Relaxed structures from a DFT study of these cases:
- the reaction O-H* + HfCl4 → O-HfCl3* + HCl at a full inhibitor layer of acetylacetone (enol) (bound by Hacac + OH* → C5H7O2* + H2O; 3.1 per nm²), less one molecule per cell, on amorphous Ta2O5 with 4.7 OH per nm²
- HfCl4 adsorbed on a full inhibitor layer of acetylacetone (enol) (bound by Hacac + OH* → C5H7O2* + H2O; 3.1 per nm²), less one molecule per cell, on amorphous Ta2O5 with 4.7 OH per nm²
- the reaction [C5H7O2]* + HfCl4 → Cl* + [C5H7O2]HfCl3* at a full inhibitor layer of acetylacetone (enol) (bound by Hacac + OH* → C5H7O2* + H2O; 3.1 per nm²), less one molecule per cell, on amorphous Ta2O5 with 4.7 OH per nm²
- the reaction [C5H7O2]* + HfCl4 → Cl* + [C5H7O2]HfCl3* at a full inhibitor layer of acetylacetone (enol) (bound by Hacac + OH* → C5H7O2* + H2O; 3.1 per nm²) on amorphous Ta2O5 with 4.7 OH per nm²
- the reaction O-H* + HfCl4 → O-HfCl3* + HCl at a full inhibitor layer of acetylacetone (enol) (bound by Hacac + OH* → C5H7O2* + H2O; 3.1 per nm²) on amorphous Ta2O5 with 4.7 OH per nm²
- HfCl4 adsorbed on a full inhibitor layer of acetylacetone (enol) (bound by Hacac + OH* → C5H7O2* + H2O; 3.1 per nm²) on amorphous Ta2O5 with 4.7 OH per nm²

They can include metastable forms and reference structures, such as a clean host or a free molecule. Learned potentials proposed many of the starting structures, and made any amorphous part.

A slab (C20Cl4H36HfO70Ta24), relaxed in r2SCAN+rVV10 with the first 49 atoms held:
155
Lattice="11.1278 0 0 -0.443 11.4116 0 0 0 30" pbc="T T F"
H 3.724 9.519 6
H 2.882 7.387 6.176
O 2.842 9.295 6.318
O 2.924 6.495 6.567
H 0.595 9.244 6.573
H 1.854 0.684 7.546
O 0.745 9.534 7.479
H 6.773 5.905 7.679
O 9.882 7.999 7.74
O 7.698 6.181 7.752
O 4.599 10.291 7.785
O 2.536 0.328 8.125
O 4.84 5.154 8.054
Ta 2.679 9.712 8.248
Ta 3.183 6.081 8.387
O 7.596 0.341 8.471
O 9.711 10.951 8.577
H 5.228 4.593 8.747
O 1.61 5.16 8.701
O 10.525 2.332 8.774
O 10.202 5.142 8.752
Ta 9.133 6.652 8.841
O 3.209 7.957 8.753
Ta 5.841 0.005 9.033
O 1.934 2.64 8.963
Ta 10.502 9.309 9.037
O 4.866 1.625 9.154
Ta 9.224 1.087 9.33
Ta 0.371 3.85 9.551
O 7.918 2.576 9.663
O 1.227 9.525 9.707
Ta 3.028 1.444 9.814
O 8.508 8.423 9.819
O 3.427 10.754 9.916
O -0.254 7.551 10.129
O 3.652 5.793 10.381
O 8.093 5.995 10.474
O 5.946 4.169 10.618
O 5.814 10.594 10.649
Ta 7.89 4.029 10.814
O 9.86 3.814 10.904
O 9.649 0.663 11.041
O 5.704 8.032 10.97
O 10.435 9.963 11.014
O 1.763 1.004 11.234
O 3.557 2.826 11.165
O 1.224 3.877 11.188
Ta 7.494 7.897 11.373
O 2.809 8.551 11.393
Ta 4.343 4.62 11.553
Ta 0.816 8.437 11.564
Ta 4.312 9.616 11.639
Ta 0.243 0.006 12.2
O -0.069 2.024 12.549
O 7.717 9.427 12.465
O 7.987 3.48 12.563
O 1.375 6.798 12.57
Ta 1.955 2.704 12.694
O 1.001 9.977 12.7
O 3.733 11.103 12.689
O 10.308 8.043 12.773
O 5.37 5.573 12.863
Ta 10.001 3.566 13.007
O 2.946 4.587 12.983
O 9.906 5.419 12.985
O 7.707 6.853 13.041
O 4.783 8.826 13.344
O 3.635 2.248 13.579
O 1.614 0.862 13.689
O 9.761 11.044 13.691
O 0.758 3.933 13.765
Ta 1.776 5.779 14.079
Ta 9.666 6.961 14.119
Ta 8.235 10.141 14.147
O 7.32 0.065 14.258
Ta 3.414 0.493 14.325
Ta 6.509 5.889 14.333
O 9.334 3.203 14.758
O 2.974 7.076 14.805
O 6.402 4.133 15.03
O 0.154 6.474 14.987
O 8.739 8.493 14.958
O 3.036 10.031 14.995
Ta 4.188 8.548 15.119
O 8.34 5.718 15.244
O 5.586 7.031 15.396
O 5.004 0.757 15.549
O 2.331 4.475 15.695
O 5.877 9.605 15.741
O 2.517 1.392 15.96
Ta 8.033 3.821 16.017
Ta 6.709 0.348 16.06
O 8.305 10.875 16.132
H 0.061 0.64 16.157
H 1.384 7.938 16.281
O 7.462 2.04 16.418
H 6.408 9.068 16.378
H 1.138 9.622 16.669
H 9.951 1.563 16.986
C 2.466 4.31 16.951
C 10.56 0.662 17.055
C 1.343 8.639 17.108
C 9.233 10.886 17.1
C 2.638 1.76 17.177
O 3.733 8.656 17.177
O 9.393 3.912 17.497
O 6.934 4.727 17.53
H 3.292 6.19 17.467
C 2.604 3.084 17.623
H 1.541 6.1 17.6
O 7.42 8.566 17.636
C 2.466 5.551 17.788
H 0.517 8.388 17.768
C 2.637 8.734 17.848
H 0.052 0.721 17.944
H 6.686 10.09 17.916
O 6.352 11.025 17.926
H 3.701 0.11 17.953
H 9.453 6.779 18.015
C 9.365 9.888 18.004
H 1.517 11.362 18.037
C 8.571 8.692 18.092
C 2.78 0.656 18.169
H 2.727 3.181 18.693
H 10.174 9.988 18.716
C 9.351 4.022 18.798
C 7.062 4.834 18.798
C 9.189 7.516 18.782
H 2.562 5.351 18.853
Cl 5.53 2.069 19.058
H -0.011 2.89 19.102
H 2.819 0.999 19.2
H 5.007 5.074 19.197
H 5.944 6.57 19.192
C 2.588 8.896 19.236
H 0.182 4.626 19.279
H 8.456 7.065 19.446
H 10.08 7.779 19.351
C 10.64 3.787 19.495
C 8.214 4.413 19.471
C 5.952 5.52 19.508
H 1.653 8.604 19.701
O 4.448 10.258 19.665
Hf 6.54 0.096 20.076
Cl 8.733 1.099 20.108
C 3.508 9.517 20.096
H 8.245 4.476 20.549
H 10.504 3.698 20.57
H 6.057 5.466 20.589
Cl 7.11 9.4 20.764
C 3.326 9.398 21.573
H 2.519 8.719 21.838
H 4.267 9.047 22.004
H 3.149 10.383 22.008
Cl 5.783 0.758 22.22

A slab (C20Cl4H36HfO70Ta24), relaxed in r2SCAN+rVV10 with the first 49 atoms held:
155
Lattice="11.1278 0 0 -0.443 11.4116 0 0 0 30" pbc="T T F"
H 3.724 9.519 6
H 2.882 7.387 6.176
O 2.842 9.295 6.318
O 2.924 6.495 6.567
H 0.595 9.244 6.573
H 1.854 0.684 7.546
O 0.745 9.534 7.479
H 6.773 5.905 7.679
O 9.882 7.999 7.74
O 7.698 6.181 7.752
O 4.599 10.291 7.785
O 2.536 0.328 8.125
O 4.84 5.154 8.054
Ta 2.679 9.712 8.248
Ta 3.183 6.081 8.387
O 7.596 0.341 8.471
O 9.711 10.951 8.577
H 5.228 4.593 8.747
O 1.61 5.16 8.701
O 10.525 2.332 8.774
O 10.202 5.142 8.752
Ta 9.133 6.652 8.841
O 3.209 7.957 8.753
Ta 5.841 0.005 9.033
O 1.934 2.64 8.963
Ta 10.502 9.309 9.037
O 4.866 1.625 9.154
Ta 9.224 1.087 9.33
Ta 0.371 3.85 9.551
O 7.918 2.576 9.663
O 1.227 9.525 9.707
Ta 3.028 1.444 9.814
O 8.508 8.423 9.819
O 3.427 10.754 9.916
O -0.254 7.551 10.129
O 3.652 5.793 10.381
O 8.093 5.995 10.474
O 5.946 4.169 10.618
O 5.814 10.594 10.649
Ta 7.89 4.029 10.814
O 9.86 3.814 10.904
O 9.649 0.663 11.041
O 5.704 8.032 10.97
O 10.435 9.963 11.014
O 1.763 1.004 11.234
O 3.557 2.826 11.165
O 1.224 3.877 11.188
Ta 7.494 7.897 11.373
O 2.809 8.551 11.393
Ta 4.342 4.618 11.553
Ta 0.815 8.437 11.565
Ta 4.312 9.615 11.639
Ta 0.244 0.01 12.195
O 7.732 9.429 12.449
O -0.071 2.03 12.54
O 7.984 3.478 12.563
O 1.381 6.804 12.573
Ta 1.947 2.712 12.695
O 0.999 9.979 12.701
O 3.717 11.098 12.685
O 10.312 8.035 12.769
O 5.373 5.566 12.864
Ta 9.997 3.563 13.012
O 2.943 4.593 12.983
O 9.9 5.416 12.987
O 7.705 6.853 13.044
O 4.791 8.839 13.358
O 3.624 2.248 13.573
O 1.598 0.868 13.691
O 9.766 11.066 13.694
O 0.754 3.938 13.768
Ta 1.784 5.791 14.085
Ta 9.666 6.958 14.118
Ta 8.245 10.147 14.132
O 7.294 0.028 14.219
Ta 3.394 0.489 14.315
Ta 6.51 5.881 14.335
O 9.324 3.177 14.758
O 2.973 7.09 14.82
O 8.745 8.498 14.936
O 6.4 4.12 15.027
O 0.155 6.477 14.987
O 3.043 10.038 15.014
Ta 4.205 8.561 15.132
O 8.341 5.702 15.249
O 5.581 7.025 15.387
O 5.005 0.788 15.493
O 2.342 4.475 15.69
O 5.842 9.613 15.819
Ta 6.691 0.344 16.026
O 2.522 1.395 15.964
Ta 8.025 3.803 16.017
O 8.249 10.864 16.121
H 0.017 0.572 16.185
H 1.407 7.984 16.269
O 7.444 2.019 16.447
H 6.469 9.104 16.445
H 1.114 9.645 16.718
C 2.492 4.321 16.945
C 10.533 0.572 17.095
H 9.954 1.497 17.083
C 1.343 8.652 17.121
C 9.172 10.819 17.099
C 2.679 1.774 17.174
O 3.737 8.679 17.224
O 7.395 8.376 17.432
O 9.377 3.889 17.5
O 6.912 4.679 17.533
H 1.57 6.127 17.548
H 3.325 6.191 17.485
C 2.662 3.099 17.617
C 2.478 5.566 17.776
H 0.519 8.358 17.767
C 2.631 8.75 17.875
H 5.617 10.252 17.948
O 6.079 11.108 17.934
H 3.796 0.171 17.974
H 0.044 0.566 17.974
H 9.442 6.692 17.98
C 8.484 8.572 17.984
C 9.265 9.788 17.96
H 1.616 11.356 18.029
C 2.849 0.68 18.173
H 2.808 3.198 18.684
C 9.111 7.425 18.724
H 10.048 9.862 18.703
C 9.326 3.976 18.803
C 7.04 4.794 18.8
H 2.529 5.373 18.845
H -0.008 2.875 19.066
H 5.959 6.559 19.129
H 2.863 1.028 19.202
H 4.991 5.086 19.206
H 0.14 4.607 19.319
H 9.958 7.724 19.34
C 2.554 8.923 19.263
H 8.365 6.954 19.356
C 10.619 3.742 19.496
C 8.185 4.356 19.477
C 5.947 5.523 19.491
Cl 5.48 2.106 19.564
H 1.601 8.66 19.706
O 4.467 10.206 19.73
Cl 8.758 1.015 19.992
C 3.46 9.537 20.139
Hf 6.583 0.024 20.182
H 10.485 3.606 20.566
H 8.212 4.413 20.555
H 6.059 5.516 20.571
Cl 7.166 9.277 20.651
C 3.196 9.5 21.607
H 2.323 8.901 21.855
H 3.076 10.515 21.991
H 4.08 9.096 22.106
Cl 6.081 0.403 22.456

A slab (C20H36O70Ta24), relaxed in r2SCAN+rVV10 with the first 49 atoms held:
150
Lattice="11.1278 0 0 -0.443 11.4116 0 0 0 30" pbc="T T F"
H 3.724 9.519 6
H 2.882 7.387 6.176
O 2.842 9.295 6.318
O 2.924 6.495 6.567
H 0.595 9.244 6.573
H 1.854 0.684 7.546
O 0.745 9.534 7.479
H 6.773 5.905 7.679
O 9.882 7.999 7.74
O 7.698 6.181 7.752
O 4.599 10.291 7.785
O 2.536 0.328 8.125
O 4.84 5.154 8.054
Ta 2.679 9.712 8.248
Ta 3.183 6.081 8.387
O 7.596 0.341 8.471
O 9.711 10.951 8.577
H 5.228 4.593 8.747
O 1.61 5.16 8.701
O 10.525 2.332 8.774
O 10.202 5.142 8.752
Ta 9.133 6.652 8.841
O 3.209 7.957 8.753
Ta 5.841 0.005 9.033
O 1.934 2.64 8.963
Ta 10.502 9.309 9.037
O 4.866 1.625 9.154
Ta 9.224 1.087 9.33
Ta 0.371 3.85 9.551
O 7.918 2.576 9.663
O 1.227 9.525 9.707
Ta 3.028 1.444 9.814
O 8.508 8.423 9.819
O 3.427 10.754 9.916
O -0.254 7.551 10.129
O 3.652 5.793 10.381
O 8.093 5.995 10.474
O 5.946 4.169 10.618
O 5.814 10.594 10.649
Ta 7.89 4.029 10.814
O 9.86 3.814 10.904
O 9.649 0.663 11.041
O 5.704 8.032 10.97
O 10.435 9.963 11.014
O 1.763 1.004 11.234
O 3.557 2.826 11.165
O 1.224 3.877 11.188
Ta 7.494 7.897 11.373
O 2.809 8.551 11.393
Ta 4.34 4.614 11.55
Ta 0.814 8.447 11.563
Ta 4.322 9.602 11.64
Ta 0.237 0.009 12.207
O -0.062 2.027 12.541
O 7.742 9.412 12.464
O 7.985 3.512 12.567
O 1.379 6.798 12.564
Ta 1.955 2.704 12.7
O 1.006 9.984 12.7
O 3.725 11.099 12.675
O 10.326 8.046 12.794
O 5.383 5.54 12.87
Ta 10.018 3.577 12.985
O 2.942 4.595 12.975
O 9.931 5.428 12.994
O 7.719 6.848 13.038
O 4.803 8.837 13.352
O 3.622 2.259 13.584
O 1.611 0.869 13.701
O 9.754 11.049 13.692
O 0.762 3.934 13.779
Ta 1.784 5.797 14.069
Ta 9.677 6.967 14.141
Ta 8.232 10.129 14.161
O 6.868 11.407 14.239
Ta 3.425 0.479 14.302
Ta 6.539 5.868 14.322
O 9.312 3.125 14.706
O 2.993 7.078 14.79
O 0.174 6.481 15.01
O 8.742 8.474 14.984
O 3.083 10.037 15.019
O 6.414 4.112 15.06
Ta 4.224 8.541 15.142
O 8.352 5.688 15.223
O 5.04 0.828 15.424
O 5.62 7.005 15.391
O 2.413 4.423 15.671
O 5.92 9.58 15.79
H 0.174 0.239 15.936
O 2.549 1.333 16.011
Ta 8.054 3.748 15.979
Ta 6.677 0.327 16.083
O 8.28 10.87 16.176
H 10.29 1.523 16.528
O 7.517 2.009 16.486
H 1.254 7.953 16.543
H 6.414 9.133 16.523
H 1.294 9.687 16.721
C 10.726 0.562 16.808
C 2.935 4.297 16.819
C 2.965 1.747 17.148
O 3.756 8.556 17.138
C 9.217 10.987 17.121
O 9.608 4.133 17.226
H 4.343 5.837 17.194
H 2.675 6.352 17.27
C 1.378 8.749 17.28
C 3.153 3.082 17.506
C 3.346 5.543 17.534
H 0.275 0.699 17.648
O 7.062 4.616 17.623
H 0.532 5.751 17.629
H 3.403 11.318 17.723
C 2.73 8.708 17.922
O 7.418 8.709 17.898
O 5.857 11.26 17.855
H 0.573 8.704 18.012
C 3.229 0.685 18.169
C 9.815 4.96 18.198
C 9.171 10.285 18.279
H 2.282 0.215 18.449
H 5.596 10.471 18.387
H 3.55 3.214 18.504
C 0.118 5.226 18.495
H 0.665 4.284 18.579
C 7.439 5.312 18.621
H 3.371 5.419 18.615
C 8.215 9.264 18.653
C 8.789 5.558 18.907
H 6.022 6.813 19.034
H 9.922 10.535 19.02
H 3.721 1.06 19.064
C 2.844 8.82 19.29
H 0.257 5.833 19.387
H 5.519 5.176 19.501
C 6.358 5.868 19.481
O 5.148 9.328 19.572
H 9.036 6.199 19.74
H 1.919 8.789 19.853
C 4.05 8.995 20.042
C 8.261 8.895 20.119
H 7.526 8.132 20.345
H 9.266 8.569 20.403
H 6.707 6.073 20.492
H 8.034 9.785 20.711
C 3.947 8.758 21.535
H 3.835 7.687 21.728
H 4.845 9.118 22.032
H 3.067 9.249 21.955

A slab (C20H36O70Ta24), relaxed in r2SCAN+rVV10 with the first 49 atoms held:
150
Lattice="11.1278 0 0 -0.443 11.4116 0 0 0 30" pbc="T T F"
H 3.724 9.519 6
H 2.882 7.387 6.176
O 2.842 9.295 6.318
O 2.924 6.495 6.567
H 0.595 9.244 6.573
H 1.854 0.684 7.546
O 0.745 9.534 7.479
H 6.773 5.905 7.679
O 9.882 7.999 7.74
O 7.698 6.181 7.752
O 4.599 10.291 7.785
O 2.536 0.328 8.125
O 4.84 5.154 8.054
Ta 2.679 9.712 8.248
Ta 3.183 6.081 8.387
O 7.596 0.341 8.471
O 9.711 10.951 8.577
H 5.228 4.593 8.747
O 1.61 5.16 8.701
O 10.525 2.332 8.774
O 10.202 5.142 8.752
Ta 9.133 6.652 8.841
O 3.209 7.957 8.753
Ta 5.841 0.005 9.033
O 1.934 2.64 8.963
Ta 10.502 9.309 9.037
O 4.866 1.625 9.154
Ta 9.224 1.087 9.33
Ta 0.371 3.85 9.551
O 7.918 2.576 9.663
O 1.227 9.525 9.707
Ta 3.028 1.444 9.814
O 8.508 8.423 9.819
O 3.427 10.754 9.916
O -0.254 7.551 10.129
O 3.652 5.793 10.381
O 8.093 5.995 10.474
O 5.946 4.169 10.618
O 5.814 10.594 10.649
Ta 7.89 4.029 10.814
O 9.86 3.814 10.904
O 9.649 0.663 11.041
O 5.704 8.032 10.97
O 10.435 9.963 11.014
O 1.763 1.004 11.234
O 3.557 2.826 11.165
O 1.224 3.877 11.188
Ta 7.494 7.897 11.373
O 2.809 8.551 11.393
Ta 4.34 4.615 11.55
Ta 0.815 8.447 11.563
Ta 4.323 9.601 11.643
Ta 0.238 0.01 12.206
O -0.063 2.028 12.54
O 7.747 9.412 12.462
O 7.986 3.51 12.566
O 1.378 6.798 12.564
Ta 1.954 2.705 12.7
O 1.006 9.984 12.7
O 3.726 11.101 12.674
O 10.326 8.048 12.796
O 5.382 5.541 12.871
Ta 10.019 3.577 12.984
O 2.942 4.596 12.975
O 9.929 5.429 12.992
O 7.717 6.849 13.038
O 4.8 8.838 13.356
O 3.622 2.261 13.585
O 1.611 0.87 13.7
O 9.756 11.055 13.693
O 0.761 3.935 13.779
Ta 1.783 5.797 14.07
Ta 9.676 6.965 14.14
Ta 8.238 10.127 14.158
O 6.861 11.39 14.242
Ta 3.425 0.48 14.301
Ta 6.536 5.871 14.323
O 9.312 3.128 14.705
O 2.99 7.075 14.791
O 0.171 6.478 15.01
O 8.738 8.473 14.984
O 3.078 10.04 15.019
O 6.412 4.115 15.062
Ta 4.218 8.543 15.148
O 8.351 5.689 15.223
O 5.039 0.828 15.424
O 5.618 7.009 15.392
O 2.411 4.421 15.672
O 5.895 9.583 15.815
H 0.176 0.207 15.937
O 2.547 1.334 16.009
Ta 8.053 3.749 15.978
Ta 6.675 0.326 16.086
O 8.276 10.864 16.177
H 10.305 1.507 16.52
O 7.518 2.008 16.479
H 6.396 9.135 16.544
H 1.219 7.915 16.568
H 1.281 9.653 16.679
C 10.73 0.542 16.806
C 2.94 4.294 16.817
C 2.977 1.745 17.141
O 3.728 8.548 17.138
C 9.212 10.98 17.123
O 9.608 4.133 17.226
H 4.353 5.827 17.2
H 2.687 6.351 17.263
C 1.351 8.737 17.275
C 3.166 3.079 17.501
C 3.351 5.54 17.533
H 0.282 0.677 17.645
O 7.063 4.615 17.623
H 0.536 5.747 17.63
H 3.338 11.27 17.685
C 2.701 8.702 17.92
O 7.4 8.714 17.909
O 5.859 11.276 17.863
H 0.544 8.729 18.005
C 3.252 0.682 18.16
C 9.816 4.96 18.197
C 9.159 10.285 18.286
H 5.586 10.489 18.391
H 2.3 0.28 18.522
H 3.575 3.21 18.495
C 0.119 5.223 18.495
H 0.664 4.281 18.58
C 7.44 5.312 18.621
H 3.367 5.416 18.615
C 8.198 9.269 18.663
C 8.79 5.561 18.904
H 3.831 1.039 19.008
H 6.018 6.808 19.034
H 9.91 10.534 19.027
C 2.813 8.824 19.287
H 0.259 5.83 19.388
H 5.524 5.171 19.509
C 6.36 5.867 19.483
O 5.117 9.337 19.569
H 9.037 6.202 19.736
H 1.888 8.798 19.85
C 4.017 9.015 20.04
C 8.243 8.903 20.13
H 7.484 8.165 20.362
H 9.238 8.541 20.404
H 6.712 6.077 20.491
H 8.055 9.8 20.724
C 3.897 8.831 21.54
H 3.578 7.813 21.777
H 3.137 9.504 21.946
H 4.853 9.038 22.016

A slab (C20Cl4H36HfO70Ta24), relaxed in r2SCAN+rVV10 with the first 49 atoms held:
155
Lattice="11.1278 0 0 -0.443 11.4116 0 0 0 30" pbc="T T F"
H 3.724 9.519 6
H 2.882 7.387 6.176
O 2.842 9.295 6.318
O 2.924 6.495 6.567
H 0.595 9.244 6.573
H 1.854 0.684 7.546
O 0.745 9.534 7.479
H 6.773 5.905 7.679
O 9.882 7.999 7.74
O 7.698 6.181 7.752
O 4.599 10.291 7.785
O 2.536 0.328 8.125
O 4.84 5.154 8.054
Ta 2.679 9.712 8.248
Ta 3.183 6.081 8.387
O 7.596 0.341 8.471
O 9.711 10.951 8.577
H 5.228 4.593 8.747
O 1.61 5.16 8.701
O 10.525 2.332 8.774
O 10.202 5.142 8.752
Ta 9.133 6.652 8.841
O 3.209 7.957 8.753
Ta 5.841 0.005 9.033
O 1.934 2.64 8.963
Ta 10.502 9.309 9.037
O 4.866 1.625 9.154
Ta 9.224 1.087 9.33
Ta 0.371 3.85 9.551
O 7.918 2.576 9.663
O 1.227 9.525 9.707
Ta 3.028 1.444 9.814
O 8.508 8.423 9.819
O 3.427 10.754 9.916
O -0.254 7.551 10.129
O 3.652 5.793 10.381
O 8.093 5.995 10.474
O 5.946 4.169 10.618
O 5.814 10.594 10.649
Ta 7.89 4.029 10.814
O 9.86 3.814 10.904
O 9.649 0.663 11.041
O 5.704 8.032 10.97
O 10.435 9.963 11.014
O 1.763 1.004 11.234
O 3.557 2.826 11.165
O 1.224 3.877 11.188
Ta 7.494 7.897 11.373
O 2.809 8.551 11.393
Ta 4.342 4.617 11.552
Ta 0.811 8.445 11.568
Ta 4.32 9.607 11.63
Ta 0.231 0.013 12.21
O -0.076 2.032 12.542
O 7.758 9.414 12.464
O 7.985 3.503 12.568
O 1.374 6.796 12.568
Ta 1.949 2.701 12.693
O 1.002 9.986 12.7
O 3.724 11.087 12.67
O 10.322 8.06 12.805
O 5.38 5.547 12.874
Ta 10.01 3.587 12.993
O 2.941 4.588 12.971
O 9.925 5.439 12.977
O 7.716 6.852 13.038
O 4.83 8.846 13.352
O 3.616 2.245 13.569
O 1.597 0.869 13.688
O 9.747 11.065 13.702
O 0.758 3.934 13.774
Ta 1.775 5.775 14.069
Ta 9.671 6.964 14.139
Ta 8.238 10.116 14.161
Ta 3.411 0.475 14.301
Ta 6.527 5.876 14.336
O 6.847 11.334 14.271
O 9.328 3.206 14.734
O 2.985 7.065 14.786
O 0.165 6.464 14.997
O 8.728 8.473 15.01
O 3.049 10.017 15.009
O 6.402 4.148 15.095
Ta 4.197 8.533 15.103
O 8.36 5.708 15.23
O 5.008 0.831 15.424
O 5.614 7.031 15.395
O 2.414 4.404 15.659
H 0.386 0.329 15.9
H 10.199 1.478 15.95
O 5.814 9.609 15.893
O 2.533 1.3 15.97
Ta 8.059 3.796 16.029
Ta 6.638 0.358 16.114
H 1.347 7.85 16.349
O 8.273 10.88 16.259
O 7.473 2.048 16.409
C 10.723 0.732 16.54
H 6.098 9.197 16.724
H 1.232 9.544 16.734
C 2.817 4.247 16.854
C 9.363 11.065 16.981
C 2.838 1.694 17.149
H 3.91 6.024 17.221
O 3.751 8.498 17.152
C 1.372 8.553 17.177
H 0.074 1.202 17.398
O 9.538 3.842 17.413
C 3.005 3.022 17.531
O 7.111 4.778 17.599
H 2.194 6.125 17.584
C 3.07 5.48 17.658
H 0.551 8.347 17.857
C 2.692 8.536 17.871
H 3.38 11.388 17.905
O 5.831 11.368 17.886
C 9.711 10.252 18.032
C 2.978 0.618 18.174
H 1.64 11.404 18.151
H 10.709 10.382 18.429
H 3.286 3.143 18.568
H 0.644 3.888 18.616
O 7.617 9.373 18.619
C 9.664 4.173 18.659
H 3.281 5.27 18.703
C 8.888 9.32 18.688
C 7.442 5.171 18.773
H 6.035 6.753 18.843
H 9.519 7.333 18.947
H 3.137 0.998 19.179
C 10.938 3.769 19.307
C 8.676 4.858 19.348
C 2.731 8.541 19.267
H 10.864 2.703 19.55
C 6.427 5.976 19.503
C 9.496 8.258 19.535
O 4.948 9.228 19.568
Hf 6.373 10.738 19.731
Cl 8.481 1.093 19.778
H 5.591 5.324 19.775
H 1.797 8.36 19.783
H 10.515 8.504 19.83
C 3.847 8.812 20.065
H -0.009 4.313 20.232
H 8.862 5.148 20.371
H 6.828 6.43 20.408
H 8.878 8.087 20.416
Cl 5.176 0.656 20.951
H 4.388 2.652 21.1
Cl 3.724 3.772 21.228
C 3.766 8.66 21.546
Cl 7.261 9.68 21.741
H 4.585 8.018 21.877
H 2.813 8.248 21.868
H 3.934 9.63 22.019

A slab (C20Cl3H35HfO70Ta24), relaxed in r2SCAN+rVV10 with the first 49 atoms held:
153
Lattice="11.1278 0 0 -0.443 11.4116 0 0 0 30" pbc="T T F"
H 3.724 9.519 6
H 2.882 7.387 6.176
O 2.842 9.295 6.318
O 2.924 6.495 6.567
H 0.595 9.244 6.573
H 1.854 0.684 7.546
O 0.745 9.534 7.479
H 6.773 5.905 7.679
O 9.882 7.999 7.74
O 7.698 6.181 7.752
O 4.599 10.291 7.785
O 2.536 0.328 8.125
O 4.84 5.154 8.054
Ta 2.679 9.712 8.248
Ta 3.183 6.081 8.387
O 7.596 0.341 8.471
O 9.711 10.951 8.577
H 5.228 4.593 8.747
O 1.61 5.16 8.701
O 10.525 2.332 8.774
O 10.202 5.142 8.752
Ta 9.133 6.652 8.841
O 3.209 7.957 8.753
Ta 5.841 0.005 9.033
O 1.934 2.64 8.963
Ta 10.502 9.309 9.037
O 4.866 1.625 9.154
Ta 9.224 1.087 9.33
Ta 0.371 3.85 9.551
O 7.918 2.576 9.663
O 1.227 9.525 9.707
Ta 3.028 1.444 9.814
O 8.508 8.423 9.819
O 3.427 10.754 9.916
O -0.254 7.551 10.129
O 3.652 5.793 10.381
O 8.093 5.995 10.474
O 5.946 4.169 10.618
O 5.814 10.594 10.649
Ta 7.89 4.029 10.814
O 9.86 3.814 10.904
O 9.649 0.663 11.041
O 5.704 8.032 10.97
O 10.435 9.963 11.014
O 1.763 1.004 11.234
O 3.557 2.826 11.165
O 1.224 3.877 11.188
Ta 7.494 7.897 11.373
O 2.809 8.551 11.393
Ta 4.343 4.617 11.552
Ta 0.811 8.446 11.569
Ta 4.321 9.605 11.633
Ta 0.231 0.015 12.209
O -0.075 2.033 12.537
O 7.769 9.412 12.457
O 7.986 3.498 12.566
O 1.374 6.794 12.57
Ta 1.95 2.7 12.692
O 1.002 9.987 12.7
O 3.723 11.085 12.671
O 10.325 8.062 12.81
O 5.376 5.555 12.873
Ta 10.012 3.586 12.991
O 2.943 4.587 12.974
O 9.921 5.44 12.972
O 7.714 6.853 13.04
O 4.822 8.845 13.363
O 3.616 2.244 13.567
O 1.595 0.871 13.687
O 9.748 11.079 13.703
O 0.759 3.933 13.774
Ta 1.773 5.773 14.068
Ta 9.67 6.959 14.138
Ta 8.248 10.112 14.157
Ta 3.409 0.474 14.3
Ta 6.52 5.887 14.337
O 6.82 11.282 14.27
O 9.331 3.21 14.73
O 2.976 7.058 14.796
O 0.16 6.454 14.997
O 8.723 8.47 15.008
O 3.028 10.015 15.009
O 6.395 4.153 15.085
Ta 4.181 8.536 15.114
O 8.352 5.711 15.232
O 5.004 0.825 15.421
O 5.604 7.036 15.4
O 2.413 4.39 15.671
H 0.364 0.299 15.896
O 2.529 1.311 15.967
H 10.204 1.475 16.011
Ta 8.05 3.796 16.016
O 5.756 9.616 15.954
Ta 6.634 0.349 16.115
O 8.26 10.877 16.247
H 1.317 7.834 16.333
O 7.477 2.045 16.376
C 10.724 0.697 16.565
H 1.168 9.526 16.723
H 6.015 9.22 16.801
C 2.808 4.238 16.868
C 9.345 11.038 16.988
C 2.856 1.686 17.146
C 1.322 8.535 17.163
O 3.702 8.486 17.16
H 3.881 6.024 17.261
H 0.099 1.129 17.43
O 9.529 3.854 17.403
C 3.017 3.012 17.541
O 7.081 4.743 17.601
H 2.155 6.117 17.571
C 3.031 5.477 17.674
H 0.497 8.315 17.835
H 3.369 11.331 17.817
O 6.284 0.013 17.897
C 2.636 8.541 17.868
C 9.662 10.214 18.036
C 3.017 0.593 18.15
H 2.094 0.007 18.176
H 10.655 10.326 18.449
H 3.319 3.124 18.574
H 0.629 3.91 18.592
O 7.545 9.389 18.628
C 9.648 4.17 18.651
H 3.212 5.277 18.728
C 8.81 9.299 18.689
C 7.4 5.103 18.788
H 5.937 6.634 18.919
H 9.411 7.3 18.93
H 3.258 0.949 19.147
C 10.931 3.786 19.293
C 2.66 8.607 19.263
C 8.643 4.816 19.354
H 10.869 2.722 19.543
C 6.357 5.845 19.549
C 9.397 8.218 19.529
O 4.859 9.355 19.564
Cl 8.569 1.062 19.795
H 5.546 5.151 19.791
H 1.719 8.448 19.773
H 10.418 8.445 19.831
Hf 6.338 10.825 19.766
C 3.752 8.964 20.063
H -0.018 4.34 20.212
H 8.821 5.088 20.384
H 8.771 8.047 20.403
H 6.743 6.277 20.47
Cl 5.25 0.867 20.9
C 3.615 8.963 21.548
Cl 7.174 9.68 21.753
H 2.706 8.467 21.881
H 3.621 10 21.9
H 4.497 8.495 21.989
